Relaxed surfaces of Ra2Ge (Fm-3m)

Miller indices refer to the conventional cell with roughly a = 8.3 Å. A slab's termination, or an adsorbate's site, needn't be the most stable one. Unless it was free, the lattice is the bulk crystal's, which may come from another functional.

A (111) slab (3 Ge and 6 Ra atoms), relaxed in r2SCAN:
9
Lattice="5.8371 0 0 -2.9185 5.0551 0 0 0 27.8349" pbc="T T F"
Ra 2.919 1.685 7.823
Ge 0 0 9.132
Ra 0 3.37 10.349
Ra 0 0 12.722
Ge 0 3.37 13.917
Ra 2.919 1.685 15.113
Ra 0 3.37 17.486
Ge 2.919 1.685 18.703
Ra 0 0 20.012

A (331) slab (8 Ge and 16 Ra atoms), relaxed in r2SCAN:
24
Lattice="5.8371 0 0 2.9185 12.7216 0 0 0 30.1235" pbc="T T F"
Ra 2.919 2.304 7.936
Ge 5.837 0.272 8.648
Ra 5.838 11.051 8.812
Ra 5.837 6.586 9.687
Ge 2.919 4.701 10.395
Ra 5.837 2.709 10.984
Ra 2.919 11.397 11.759
Ge 5.837 9.359 12.007
Ra 2.919 7.385 12.585
Ra 2.919 3.335 13.676
Ge 5.837 1.296 14.23
Ra 5.837 12.049 14.661
Ra 5.837 8.038 15.463
Ge 2.919 6.069 15.893
Ra 5.837 4.03 16.448
Ra 2.918 12.701 17.538
Ge 5.837 10.728 18.117
Ra 2.918 8.689 18.364
Ra 2.919 4.656 19.139
Ge 5.837 2.664 19.728
Ra 2.918 0.779 20.437
Ra 5.837 9.036 21.312
Ge 2.918 7.093 21.476
Ra 5.837 5.061 22.188

A (110) slab (10 Ge and 20 Ra atoms), relaxed in r2SCAN with the first 12 atoms held:
30
Lattice="5.8371 0 0 0 16.5098 0 0 0 30.5127" pbc="T T F"
Ge 0 0 13.797
Ra 2.919 2.064 13.797
Ra 2.919 6.191 13.797
Ge 0 8.255 13.797
Ra 2.919 10.319 13.797
Ra 2.919 14.446 13.797
Ra 0 2.064 16.716
Ge 2.919 4.127 16.716
Ra 0 6.191 16.716
Ra 0 10.319 16.716
Ge 2.919 12.382 16.716
Ra 0 14.446 16.716
Ra 2.919 2.083 8.003
Ra 2.919 14.422 8
Ge 0 -0.001 8.217
Ra 0 6.046 10.759
Ra 0 10.462 10.763
Ge 2.919 4.091 10.929
Ge 2.919 12.418 10.926
Ra 0 2.014 10.986
Ra 0 14.495 10.987
Ra 2.919 10.368 19.527
Ra 2.919 14.397 19.526
Ge 0 8.291 19.584
Ge 0 16.474 19.587
Ra 2.919 1.92 19.75
Ra 2.919 6.336 19.753
Ge 2.919 12.383 22.296
Ra 0 10.299 22.51
Ra 0 14.47 22.513

A (211) slab (18 Ge and 36 Ra atoms), relaxed in r2SCAN:
54
Lattice="11.6742 0 0 0 14.2979 0 0 0 31.0852" pbc="T T F"
Ra 8.756 7.286 7.897
Ra 8.762 0.766 8.013
Ge 8.738 4.111 8.563
Ra 5.725 10.792 9.307
Ra 0.086 10.782 9.357
Ra 5.68 3.25 9.486
Ra 0.111 3.24 9.591
Ge 6.038 14.152 9.909
Ge 11.445 14.141 9.965
Ge 8.76 9.291 10.774
Ge 2.898 9.663 11.247
Ra 2.925 13.353 11.174
Ra 2.912 6.156 11.382
Ra 8.722 5.667 11.548
Ra 8.721 12.857 11.51
Ra 11.565 8.379 12.842
Ra 5.923 8.47 12.774
Ge 0.1 4.748 12.973
Ge 5.688 4.78 12.97
Ra 11.583 1.129 13.147
Ra 5.939 1.242 13.083
Ra 2.865 10.759 14.546
Ge 2.951 0.005 14.747
Ra 2.872 3.504 14.739
Ra 8.806 10.738 14.82
Ra 8.819 3.501 14.918
Ge 8.73 14.273 14.92
Ra 5.774 6.031 16.167
Ge 5.863 9.556 16.165
Ra 0.046 6.028 16.346
Ge 11.641 9.527 16.338
Ra 5.787 13.092 16.265
Ra 0.054 13.071 16.54
Ra 3.009 8.403 17.938
Ra 8.654 8.29 18.002
Ge 2.819 4.784 18.112
Ge 8.904 4.752 18.115
Ra 3.028 1.153 18.243
Ra 8.67 1.062 18.311
Ra 5.871 3.865 19.537
Ra 5.871 10.973 19.576
Ra 0.006 3.376 19.703
Ge 0.02 14.166 19.838
Ra 11.668 10.477 19.911
Ge 5.833 0.241 20.311
Ge 3.147 9.689 21.12
Ge 8.554 9.678 21.176
Ra 2.807 6.292 21.495
Ra 8.913 6.282 21.599
Ra 2.832 13.048 21.728
Ra 8.868 13.038 21.778
Ge 5.855 5.421 22.522
Ra 5.831 8.766 23.073
Ra 5.836 2.246 23.188
